Relaxed structures: La(111) on TaC(001) (rock salt structure)

The metal film is strained to fit the substrate, and the learned potential PET-MAD placed it. DFT then relaxed the substrate's upper half and the film's two nearest planes, with the rest of the film rigid.

The strained film alone (28 La atoms), relaxed in r2SCAN+rVV10:
28
Lattice="-6.2993 0 0 -3.1496 -12.5986 0 0 0 29.6346" pbc="T T F"
La -8.842 -12.172 15.209
La -5.698 -6.776 15.233
La -2.527 -4.962 15.223
La -5.685 -10.393 15.269
La -2.515 -8.57 15.25
La -5.696 -3.187 15.256
La -2.538 -1.397 15.254
La -4.652 -12.156 18.103
La -7.795 -10.37 18.124
La -4.647 -8.594 18.148
La -7.794 -6.787 18.109
La -4.64 -4.98 18.113
La -1.501 -3.175 18.13
La -4.678 -1.39 18.102
La -6.732 -12.171 21.185
La -3.583 -10.371 21.185
La -6.732 -8.571 21.185
La -3.583 -6.771 21.185
La -6.732 -4.971 21.185
La -3.583 -3.171 21.185
La -0.433 -1.372 21.185
La -8.832 -12.171 24.205
La -5.682 -10.371 24.205
La -2.533 -8.571 24.205
La -5.682 -6.771 24.205
La -2.533 -4.971 24.205
La -5.682 -3.171 24.205
La -2.533 -1.372 24.205

The substrate's slab alone (32 C and 32 Ta atoms), relaxed in r2SCAN+rVV10:
64
Lattice="-6.2993 0 0 -3.1496 -12.5986 0 0 0 29.6346" pbc="T T F"
C -7.875 -11.025 5.5
C -4.726 -11.025 5.5
C -7.875 -7.875 5.5
C -4.726 -7.875 5.5
C -4.726 -4.725 5.5
C -1.576 -4.725 5.5
C -4.726 -1.576 5.5
C -1.576 -1.576 5.5
Ta -6.3 -9.45 5.703
Ta -3.15 -9.45 5.703
Ta -6.3 -6.3 5.703
Ta -3.15 -6.3 5.703
Ta -6.3 -3.15 5.703
Ta -3.15 -3.15 5.703
Ta -3.15 -0.001 5.703
Ta -0.001 -0.001 5.703
Ta -7.874 -11.024 7.799
Ta -4.724 -11.024 7.799
C -6.299 -9.449 7.799
C -3.15 -9.449 7.799
Ta -7.874 -7.874 7.799
Ta -4.725 -7.874 7.799
C -6.299 -6.299 7.799
C -3.15 -6.299 7.799
Ta -4.724 -4.724 7.799
Ta -1.575 -4.724 7.799
C -6.299 -3.15 7.799
C -3.15 -3.15 7.799
Ta -4.724 -1.575 7.799
Ta -1.575 -1.575 7.799
C -3.15 0 7.799
C 0 0 7.799
Ta -6.3 -9.448 9.937
Ta -3.15 -9.448 9.937
Ta -6.3 -6.298 9.937
Ta -3.15 -6.298 9.937
Ta -6.3 -3.149 9.937
Ta -3.15 -3.149 9.937
Ta -3.15 0.001 9.937
Ta 0 0.001 9.937
C -7.875 -11.023 10.062
C -4.725 -11.023 10.062
C -7.875 -7.873 10.062
C -4.725 -7.873 10.062
C -4.725 -4.723 10.062
C -1.575 -4.723 10.062
C -4.725 -1.574 10.062
C -1.575 -1.574 10.062
Ta -7.874 -11.023 12.106
Ta -4.725 -11.023 12.106
Ta -7.874 -7.873 12.106
Ta -4.725 -7.873 12.106
Ta -4.725 -4.723 12.106
Ta -1.575 -4.723 12.106
Ta -4.725 -1.574 12.106
Ta -1.575 -1.574 12.106
C -6.3 -9.448 12.296
C -3.15 -9.448 12.296
C -6.3 -6.298 12.296
C -3.15 -6.298 12.296
C -6.3 -3.149 12.296
C -3.15 -3.149 12.296
C -3.15 0.001 12.296
C 0 0.001 12.296

The strained film alone (28 La atoms), relaxed in r2SCAN+rVV10:
28
Lattice="-6.2993 0 0 -3.1496 -12.5986 0 0 0 29.6346" pbc="T T F"
La -8.996 -12.377 14.672
La -5.846 -10.577 14.673
La -2.696 -8.777 14.673
La -5.846 -6.977 14.672
La -2.696 -5.178 14.672
La -5.846 -3.378 14.673
La -2.696 -1.578 14.673
La -4.794 -12.365 17.595
La -7.944 -10.566 17.595
La -4.794 -8.766 17.595
La -7.944 -6.966 17.595
La -4.794 -5.166 17.595
La -1.645 -3.366 17.595
La -4.794 -1.567 17.595
La -6.869 -12.365 20.603
La -3.72 -10.565 20.603
La -6.869 -8.765 20.603
La -3.72 -6.965 20.603
La -6.869 -5.165 20.603
La -3.72 -3.366 20.603
La -0.57 -1.566 20.603
La -8.969 -12.364 23.623
La -5.819 -10.565 23.623
La -2.67 -8.765 23.623
La -5.819 -6.965 23.623
La -2.67 -5.165 23.623
La -5.819 -3.366 23.623
La -2.669 -1.566 23.623
